Relaxed structures: La3Cu2BiO8

In La3Cu2BiO8, one Cu atom in 4 (site 1 of 2) was replaced by Li, Cr or Au. All runs used one cell of 28 atoms, in which the atoms and the lattice relaxed.

La3Cu2BiO8 (P4mm), spin-polarized, relaxed in r2SCAN:
{"group": "P4mm", "cell": {"a": 3.974, "c": 12.605}, "sites": [["Bi", "1a", 0, 0, 0.7993], ["Cu", "1a", 0, 0, 0.1439], ["Cu", "1b", 0.5, 0.5, 0.6475], ["La", "1a", 0, 0, 0.5015], ["La", "1b", 0.5, 0.5, 0.0002], ["La", "1b", 0.5, 0.5, 0.2969], ["O", "2c", 0, 0.5, 0.1408], ["O", "2c", 0, 0.5, 0.3952], ["O", "2c", 0, 0.5, 0.6423], ["O", "2c", 0, 0.5, 0.8926]]}

La3Cu2BiO8 (P4mm), spin-polarized, relaxed in PBEsol:
{"group": "P4mm", "cell": {"a": 3.948, "c": 12.496}, "sites": [["Bi", "1b", 0.5, 0.5, 0.798], ["Cu", "1a", 0, 0, 0.6476], ["Cu", "1b", 0.5, 0.5, 0.1445], ["La", "1a", 0, 0, 0.2962], ["La", "1a", 0, 0, 0], ["La", "1b", 0.5, 0.5, 0.5007], ["O", "2c", 0, 0.5, 0.1416], ["O", "2c", 0, 0.5, 0.3952], ["O", "2c", 0, 0.5, 0.6421], ["O", "2c", 0, 0.5, 0.8933]]}

Li substituting for Cu (site 1 of 2) in La3Cu2BiO8 (P4mm), 1 in 4, spin-polarized, relaxed in r2SCAN:
{"group": "I4mm", "cell": {"a": 5.638, "c": 25.06}, "sites": [["Bi", "4b", 0, 0.5, 0.3983], ["Cu", "2a", 0, 0, 0.8227], ["Cu", "4b", 0, 0.5, 0.0718], ["La", "2a", 0, 0, 0.1486], ["La", "2a", 0, 0, 0.4995], ["La", "2a", 0, 0, 0.6491], ["La", "2a", 0, 0, 0.9988], ["La", "4b", 0, 0.5, 0.2516], ["Li", "2a", 0, 0, 0.3272], ["O", "8c", 0.2337, 0.2337, 0.8214], ["O", "8c", 0.2493, 0.2493, 0.4456], ["O", "8c", 0.2495, 0.2495, 0.1981], ["O", "8c", 0.2499, 0.2499, 0.0703]]}

Li substituting for Cu (site 1 of 2) in La3Cu2BiO8 (P4mm), 1 in 4, spin-polarized, relaxed in PBEsol:
{"group": "I4mm", "cell": {"a": 5.602, "c": 24.823}, "sites": [["Bi", "4b", 0, 0.5, 0.3978], ["Cu", "2a", 0, 0, 0.8226], ["Cu", "4b", 0, 0.5, 0.0721], ["La", "2a", 0, 0, 0.148], ["La", "2a", 0, 0, 0.4997], ["La", "2a", 0, 0, 0.6486], ["La", "2a", 0, 0, 0.999], ["La", "4b", 0, 0.5, 0.2511], ["Li", "2a", 0, 0, 0.3272], ["O", "8c", 0.2347, 0.2347, 0.8215], ["O", "8c", 0.2492, 0.2492, 0.4459], ["O", "8c", 0.2495, 0.2495, 0.198], ["O", "8c", 0.2499, 0.2499, 0.0707]]}

Cr substituting for Cu (site 1 of 2) in La3Cu2BiO8 (P4mm), 1 in 4, spin-polarized, relaxed in r2SCAN:
{"group": "I4mm", "cell": {"a": 5.641, "c": 25.239}, "sites": [["Bi", "4b", 0, 0.5, 0.4025], ["Cr", "2a", 0, 0, 0.3231], ["Cu", "2a", 0, 0, 0.823], ["Cu", "4b", 0, 0.5, 0.0718], ["La", "2a", 0, 0, 0.0029], ["La", "2a", 0, 0, 0.1472], ["La", "2a", 0, 0, 0.5029], ["La", "2a", 0, 0, 0.6472], ["La", "4b", 0, 0.5, 0.2489], ["O", "8c", 0.2438, 0.2438, 0.3202], ["O", "8c", 0.25, 0.25, 0.6971], ["O", "8c", 0.25, 0.25, 0.947], ["O", "8c", 0.25, 0.25, 0.0704]]}

Cr substituting for Cu (site 1 of 2) in La3Cu2BiO8 (P4mm), 1 in 4, spin-polarized, relaxed in PBEsol (doubtful):
{"group": "I4mm", "cell": {"a": 5.607, "c": 25.022}, "sites": [["Bi", "4b", 0, 0.5, 0.4025], ["Cr", "2a", 0, 0, 0.3253], ["Cu", "2a", 0, 0, 0.8251], ["Cu", "4b", 0, 0.5, 0.0717], ["La", "2a", 0, 0, 0.0035], ["La", "2a", 0, 0, 0.147], ["La", "2a", 0, 0, 0.5036], ["La", "2a", 0, 0, 0.647], ["La", "4b", 0, 0.5, 0.2487], ["O", "8c", 0.2373, 0.2373, 0.3188], ["O", "8c", 0.2499, 0.2499, 0.697], ["O", "8c", 0.25, 0.25, 0.4473], ["O", "8c", 0.25, 0.25, 0.0704]]}

Au substituting for Cu (site 1 of 2) in La3Cu2BiO8 (P4mm), 1 in 4, spin-polarized, relaxed in r2SCAN:
{"group": "I4", "cell": {"a": 5.675, "c": 25.191}, "sites": [["Au", "2a", 0, 0, 0.3244], ["Bi", "4b", 0, 0.5, 0.4032], ["Cu", "2a", 0, 0, 0.8259], ["Cu", "4b", 0, 0.5, 0.0725], ["La", "2a", 0, 0, 0.0029], ["La", "2a", 0, 0, 0.1485], ["La", "2a", 0, 0, 0.5029], ["La", "2a", 0, 0, 0.6484], ["La", "4b", 0, 0.5, 0.2496], ["O", "8c", 0.24, 0.7535, 0.8207], ["O", "8c", 0.2495, 0.7496, 0.1975], ["O", "8c", 0.2496, 0.2503, 0.9479], ["O", "8c", 0.25, 0.75, 0.5709]]}

Au substituting for Cu (site 1 of 2) in La3Cu2BiO8 (P4mm), 1 in 4, spin-polarized, relaxed in PBEsol:
{"group": "I4", "cell": {"a": 5.636, "c": 25.044}, "sites": [["Au", "2a", 0, 0, 0.3245], ["Bi", "4b", 0, 0.5, 0.4029], ["Cu", "2a", 0, 0, 0.826], ["Cu", "4b", 0, 0.5, 0.0727], ["La", "2a", 0, 0, 0.0027], ["La", "2a", 0, 0, 0.1474], ["La", "2a", 0, 0, 0.5026], ["La", "2a", 0, 0, 0.6474], ["La", "4b", 0, 0.5, 0.2482], ["O", "8c", 0.2177, 0.7313, 0.8213], ["O", "8c", 0.2472, 0.7473, 0.197], ["O", "8c", 0.2476, 0.2523, 0.9486], ["O", "8c", 0.25, 0.75, 0.5714]]}
